Relaxed crystal structures

Na4TlBr5 (Immm), relaxed in r2SCAN+rVV10:
{"group": "Immm", "cell": {"a": 4.215, "b": 6.17, "c": 21.617}, "sites": [["Na", "4i", 0, 0, 0.2067], ["Na", "4i", 0, 0, 0.3972], ["Tl", "2a", 0, 0, 0], ["Br", "2d", 0.5, 0, 0.5], ["Br", "4j", 0.5, 0, 0.1144], ["Br", "4j", 0.5, 0, 0.302]]}

TlBr (Cmcm), relaxed in r2SCAN+rVV10:
{"group": "Cmcm", "cell": {"a": 4.31, "b": 12.223, "c": 4.963}, "sites": [["Tl", "4c", 0, 0.3919, 0.25], ["Br", "4c", 0, 0.1372, 0.25]]}

TlAuBr2 (I4/mcm), relaxed in r2SCAN+rVV10:
{"group": "I4/mcm", "cell": {"a": 8.039, "c": 7.502}, "sites": [["Tl", "4a", 0, 0, 0.25], ["Au", "4d", 0, 0.5, 0], ["Br", "8h", 0.212, 0.712, 0]]}

Tl2AuBr3 (R-3), relaxed in r2SCAN+rVV10:
{"group": "R-3", "cell": {"a": 9.919, "c": 18.399}, "sites": [["Au", "3a", 0, 0, 0], ["Au", "6c", 0, 0, 0.1506], ["Tl", "18f", 0.5975, 0.6289, 0.0775], ["Br", "18f", 0.2568, 0.2501, 0.0883], ["Br", "6c", 0, 0, 0.2907], ["Br", "3b", 0, 0, 0.5]]}
